Relaxed surfaces of RaPtO3 (P63mc)

Miller indices refer to the conventional cell with roughly a = 5.8 Å, c = 5.5 Å. A slab's termination, or an adsorbate's site, needn't be the most stable one. Unless it was free, the lattice is the bulk crystal's, which may come from another functional.

A (11-20) slab (24 O, 8 Pt and 8 Ra atoms), relaxed in r2SCAN+rVV10 with the first 16 atoms held:
40
Lattice="5.5893 0 0 0 10.0355 0 0 0 27.2005" pbc="T T F"
Pt 0.047 0 12.152
Pt 2.841 0 12.152
O 4.245 1.495 12.152
Ra 0.833 3.345 12.152
Ra 3.628 6.69 12.152
O 1.451 8.54 12.152
O 1.451 0.748 13.447
O 4.245 9.288 13.447
O 4.245 4.27 13.754
O 1.451 5.765 13.754
Ra 3.628 1.673 15.049
O 1.451 3.523 15.049
Pt 0.047 5.018 15.049
Pt 2.841 5.018 15.049
O 4.245 6.513 15.049
Ra 0.833 8.363 15.049
O 4.123 4.254 8.122
O 1.328 5.782 8.122
Pt 2.736 5.048 9.335
Pt 5.531 4.988 9.335
Ra 3.606 1.95 9.425
O 1.374 3.523 9.376
O 4.169 6.512 9.376
Ra 0.811 8.085 9.425
O 4.121 4.244 10.665
O 1.326 5.791 10.665
O 1.452 0.724 10.843
O 4.247 9.312 10.843
O 4.247 4.294 16.358
O 1.452 5.741 16.358
O 1.326 0.773 16.535
O 4.121 9.262 16.535
O 4.169 1.494 17.824
Ra 0.811 3.068 17.776
Ra 3.606 6.968 17.776
O 1.374 8.541 17.824
Pt 2.736 0.03 17.866
Pt 5.531 10.005 17.866
O 1.328 0.764 19.078
O 4.123 9.272 19.078

A (11-20) slab (36 O, 12 Pt and 12 Ra atoms), relaxed in r2SCAN+rVV10 with the first 24 atoms held:
60
Lattice="5.5893 0 0 0 10.0355 0 0 0 32.9945" pbc="T T F"
O 1.451 0.748 13.447
O 4.245 9.288 13.447
O 4.245 4.27 13.754
O 1.451 5.765 13.754
Ra 3.628 1.673 15.049
O 1.451 3.523 15.049
Pt 0.047 5.018 15.049
Pt 2.841 5.018 15.049
O 4.245 6.513 15.049
Ra 0.833 8.363 15.049
O 4.245 4.27 16.344
O 1.451 5.765 16.344
O 1.451 0.748 16.651
O 4.245 9.288 16.651
Pt 0.047 0 17.946
Pt 2.841 0 17.946
O 4.245 1.495 17.946
Ra 0.833 3.345 17.946
Ra 3.628 6.69 17.946
O 1.451 8.54 17.946
O 1.451 0.748 19.241
O 4.245 9.288 19.241
O 4.245 4.27 19.548
O 1.451 5.765 19.548
O 4.118 4.253 8.129
O 1.323 5.782 8.129
Pt 2.732 5.048 9.34
Pt 5.527 4.987 9.34
Ra 3.602 1.952 9.434
O 1.372 3.524 9.384
O 4.167 6.512 9.384
Ra 0.807 8.083 9.434
O 4.117 4.242 10.671
O 1.322 5.793 10.671
O 1.452 0.726 10.848
O 4.247 9.309 10.848
Pt 0.047 0.005 12.152
O 4.241 1.48 12.156
Ra 0.831 3.391 12.178
Ra 3.625 6.644 12.178
O 1.446 8.555 12.156
Pt 2.841 10.03 12.152
Ra 3.625 1.627 20.816
O 1.446 3.537 20.838
Pt 0.047 5.023 20.843
Pt 2.841 5.013 20.843
O 4.241 6.498 20.838
Ra 0.831 8.409 20.816
O 4.247 4.292 22.146
O 1.452 5.744 22.146
O 1.322 0.775 22.324
O 4.117 9.26 22.324
O 4.167 1.494 23.611
Ra 0.807 3.066 23.56
Ra 3.602 6.97 23.56
O 1.372 8.542 23.611
Pt 2.732 0.031 23.654
Pt 5.527 10.005 23.654
O 1.323 0.765 24.865
O 4.118 9.271 24.865
